Relaxed surfaces of GeSi4Br2 (P-3m1)

Miller indices refer to the conventional cell with roughly a = 3.9 Å, c = 26.2 Å. A slab's termination, or an adsorbate's site, needn't be the most stable one. Unless it was free, the lattice is the bulk crystal's, which may come from another functional.

A (0001) slab (4 Br, 2 Ge and 8 Si atoms), relaxed in r2SCAN+D4 with the first 8 atoms held:
14
Lattice="3.8885 0 0 -1.9443 3.3676 0 0 0 36.8901" pbc="T T F"
Si 0 0 12.283
Si 1.944 1.123 13.034
Br 1.944 1.123 15.263
Br 0 2.245 18.298
Si 0 2.245 20.528
Si 1.944 1.123 21.272
Ge 1.944 1.123 23.679
Ge 0 2.245 24.559
Br 0 2.245 6.952
Si 0 2.245 9.18
Si 0 0 9.929
Si 0 2.245 26.967
Si 1.944 1.123 27.711
Br 1.944 1.123 29.939

A (10-12) slab (16 Br, 8 Ge and 32 Si atoms), relaxed in r2SCAN+D4:
56
Lattice="3.8885 0 0 0 26.8831 0 0 0 26.8499" pbc="T T F"
Br 1.944 9.692 6.201
Br 0 3.093 7.054
Si 0 23.68 7.125
Si 1.944 11.417 7.596
Si 0 12.7 7.556
Ge 0 26.17 8.043
Si 1.944 23.023 8.32
Si 0 1.6 8.706
Ge 1.944 25.283 9.144
Br 0 16.07 9.47
Br 1.944 19.446 9.479
Si 0 13.837 9.629
Br 0 7.658 9.898
Si 1.944 10.848 9.9
Si 1.944 2.018 10.013
Si 1.944 21.568 10.177
Br 1.944 4.21 10.431
Si 0 9.761 10.65
Si 1.944 13.052 10.696
Si 0 21.913 11.502
Ge 1.944 25.43 11.528
Si 1.944 0.868 12.101
Ge 0 24.21 12.23
Br 0 18.402 12.844
Si 0 9.793 13.02
Si 1.944 13.101 13.021
Br 1.944 6.569 13.232
Si 0 1.279 13.394
Si 0 20.542 13.456
Br 1.944 15.252 13.617
Si 1.944 8.72 13.829
Si 0 12.028 13.83
Br 0 3.419 14.006
Ge 0 24.494 14.619
Si 1.944 20.953 14.749
Ge 1.944 23.274 15.322
Si 0 26.791 15.348
Si 1.944 8.769 16.154
Si 0 12.059 16.2
Br 1.944 17.611 16.419
Si 1.944 0.253 16.673
Si 1.944 19.803 16.837
Si 1.944 10.973 16.95
Br 0 14.163 16.952
Si 0 7.984 17.221
Br 1.944 2.375 17.371
Br 0 5.751 17.38
Ge 1.944 23.421 17.706
Si 0 20.221 18.144
Si 1.944 25.681 18.53
Ge 0 22.533 18.807
Si 0 9.121 19.294
Si 1.944 10.403 19.254
Si 0 25.024 19.725
Br 0 18.728 19.796
Br 1.944 12.129 20.649

A (10-10) slab (16 Br, 8 Ge and 32 Si atoms), relaxed in r2SCAN+D4:
56
Lattice="3.8885 0 0 0 26.0257 0 0 0 27.3703" pbc="T T F"
Br 1.944 9.546 7.299
Si 0 12.846 7.57
Si 1.944 2.835 7.979
Si 1.944 11.644 8.014
Br 1.944 20.164 8.048
Si 1.944 22.387 8.189
Br 0 16.664 8.256
Ge 1.944 0.609 8.392
Br 0 5.78 9.035
Si 0 3.539 9.082
Si 0 14.614 9.148
Ge 0 25.487 9.129
Si 0 23.114 9.244
Si 1.944 11.882 10.374
Si 1.944 14.224 10.415
Br 0 8.846 11.306
Ge 0 0.438 11.408
Si 0 2.839 11.361
Si 0 11.074 11.416
Br 0 20.182 11.454
Si 0 22.403 11.514
Si 1.944 3.564 12.49
Br 1.944 5.795 12.501
Si 1.944 14.981 12.614
Br 1.944 17.212 12.562
Si 1.944 23.172 12.618
Ge 1.944 25.575 12.557
Si 0 11.825 13.66
Si 0 14.201 13.711
Ge 1.944 0.45 14.813
Si 1.944 2.854 14.752
Br 1.944 8.813 14.808
Si 1.944 11.044 14.756
Br 1.944 20.23 14.87
Si 1.944 22.462 14.881
Si 0 3.623 15.856
Br 0 5.844 15.916
Si 0 14.952 15.954
Si 0 23.187 16.009
Ge 0 25.588 15.963
Br 0 17.18 16.064
Si 1.944 11.802 16.956
Si 1.944 14.144 16.996
Si 0 2.912 18.126
Ge 0 0.538 18.241
Si 0 11.412 18.222
Br 0 20.246 18.335
Si 0 22.487 18.289
Ge 1.944 25.417 18.978
Br 0 9.362 19.114
Si 1.944 3.639 19.181
Br 1.944 5.862 19.323
Si 1.944 14.381 19.356
Si 1.944 23.191 19.391
Si 0 13.179 19.801
Br 1.944 16.48 20.071

A (01-12) slab (16 Br, 8 Ge and 32 Si atoms), relaxed in r2SCAN+D4:
56
Lattice="3.8885 0 0 0 26.8831 0 0 0 26.351" pbc="T T F"
Br 0 15.985 6.809
Si 0 2.264 6.96
Br 1.944 5.366 7.307
Si 0 12.179 7.437
Ge 0 0.199 7.886
Si 1.944 3.198 7.876
Si 1.944 11.187 8.243
Br 1.944 8.969 8.259
Si 0 14.367 8.346
Si 0 22.926 8.662
Ge 1.944 26.146 8.875
Br 0 20.723 8.986
Si 1.944 23.864 9.533
Si 1.944 14.423 9.671
Si 1.944 3.063 10.256
Si 1.944 12.195 10.39
Br 0 6.209 10.664
Br 1.944 17.94 10.808
Ge 1.944 0.74 10.863
Si 0 4.038 11.179
Si 1.944 15.825 11.529
Si 0 11.757 11.631
Si 1.944 23.701 11.904
Ge 0 0.141 12.186
Br 0 9.6 12.196
Br 1.944 21.524 12.349
Si 0 15.418 12.816
Si 0 24.7 12.805
Si 0 3.871 13.546
Si 0 13.153 13.535
Br 1.944 7.046 14.002
Ge 0 1.547 14.165
Br 0 18.97 14.155
Si 1.944 4.869 14.447
Si 0 16.814 14.72
Si 1.944 12.745 14.822
Si 0 24.533 15.172
Ge 1.944 0.947 15.488
Br 1.944 10.631 15.543
Br 0 22.361 15.687
Si 1.944 16.376 15.961
Si 1.944 25.507 16.095
Si 1.944 14.147 16.68
Si 1.944 4.706 16.818
Br 0 7.847 17.365
Ge 1.944 2.425 17.476
Si 0 5.644 17.689
Si 0 14.204 18.005
Si 1.944 17.384 18.108
Br 1.944 19.601 18.092
Ge 0 1.488 18.465
Si 1.944 25.372 18.475
Si 0 16.392 18.914
Br 1.944 23.204 19.044
Si 0 26.306 19.391
Br 0 12.586 19.542
